Relaxed point defects in MnNi5O6 (P3112)

Each is one defect in a periodic cell, named by the atoms that it adds and removes. Nearby atoms may have rearranged, and its site needn't be the most stable one. Unless it was free, the lattice is the bulk crystal's, which may come from another functional.

One Ni vacancy (Mn9Ni44O54, net moment 27 μB), relaxed in r2SCAN+U:
107
Lattice="-7.7613 -4.481 0 7.7613 -4.481 0 -15.5227 0 14.6289" pbc="T T T"
Mn 1.714 -4.971 0.003
Ni 4.312 -3.479 0.001
Ni 1.717 -1.998 0.004
O -1.73 -7.925 1.235
O -4.324 -6.512 1.238
O 0.882 -6.441 1.181
O -1.684 -4.985 1.25
O 3.492 -4.98 1.24
O 0.917 -3.577 1.16
O -4.336 -3.438 1.229
O -6.865 -4.98 1.266
O -1.725 -2.026 1.255
Ni -2.588 -6.468 2.42
Ni -5.162 -4.98 2.42
Ni -0.004 -4.99 2.443
Ni -7.753 -3.481 2.427
Ni -2.585 -3.49 2.421
Ni 2.613 -3.489 2.441
Ni -5.159 -1.993 2.433
Ni 0.003 -1.99 2.441
Ni -2.576 -0.5 2.43
O -3.416 -7.929 3.644
O -6.016 -6.524 3.626
O -0.828 -6.517 3.636
O -8.657 -4.982 3.624
O -3.492 -4.98 3.634
O 1.688 -4.983 3.63
O -6.013 -3.443 3.628
O -0.824 -3.447 3.629
O -3.416 -2.035 3.642
Ni -4.304 -6.476 4.875
Mn -6.887 -4.981 4.873
Mn -1.722 -4.981 4.876
Ni -9.476 -3.488 4.875
Ni -4.307 -3.488 4.876
Ni 0.87 -3.492 4.878
Ni -6.891 -1.996 4.876
Ni -1.718 -1.996 4.878
Mn -4.303 -0.507 4.88
O -5.188 -7.936 6.128
O -7.777 -6.521 6.108
O -2.601 -6.525 6.123
O -10.294 -4.971 6.126
O -5.12 -4.986 6.111
O 0.056 -4.986 6.117
O -7.777 -3.451 6.122
O -2.608 -3.448 6.119
O -5.198 -2.033 6.125
Ni -8.628 -7.968 7.333
Ni -11.203 -6.483 7.332
Ni -6.029 -6.481 7.322
Ni -13.798 -4.988 7.326
Ni -8.608 -5 7.312
Ni -3.445 -4.978 7.332
Ni -11.21 -3.489 7.311
Ni -6.027 -3.498 7.32
Ni -8.616 -1.982 7.31
O -9.458 -6.443 8.515
O -12.055 -5.008 8.486
O -6.877 -5.015 8.513
O -14.698 -3.501 8.518
O -4.365 -3.488 8.524
O -12.044 -1.975 8.498
O -9.461 -0.53 8.503
O -9.379 -3.487 8.593
O -6.917 -2.024 8.571
Ni -10.347 -4.969 9.749
Mn -7.773 -3.48 9.749
Ni -12.919 -6.483 9.796
Ni -7.767 -6.476 9.751
Ni -15.542 -4.971 9.767
Ni -5.162 -4.973 9.788
Mn -12.929 -3.486 9.772
Ni -10.346 -1.991 9.76
Mn -10.423 -7.964 9.853
O -6.234 -3.477 10.832
O -11.198 -6.328 10.927
O -8.6 -4.928 10.932
O -11.207 -0.627 10.932
O -13.834 -5.02 11
O -16.35 -3.47 10.99
O -11.181 -3.478 11.007
O -13.829 -1.952 10.992
O -8.643 -1.955 10.986
Ni -14.659 -6.473 12.191
Ni -9.542 -6.486 12.191
Ni -12.075 -5.009 12.185
Ni -6.874 -4.962 12.197
Ni -17.306 -4.945 12.191
Ni -14.681 -3.479 12.191
Ni -9.502 -3.47 12.191
Ni -12.09 -1.937 12.191
O -15.505 -7.914 13.381
O -18.106 -6.511 13.392
O -15.564 -4.98 13.396
O -10.398 -4.972 13.39
O -12.968 -3.531 13.45
O -17.996 -3.424 13.449
O -15.514 -2.021 13.375
O -13.042 -6.306 13.549
O -20.816 -5.062 13.455
Mn -19.012 -4.916 14.528
Ni -13.781 -7.976 14.585
Ni -16.402 -6.46 14.614
Ni -11.21 -6.487 14.594
Mn -8.619 -4.984 14.609
Ni -16.385 -3.487 14.622
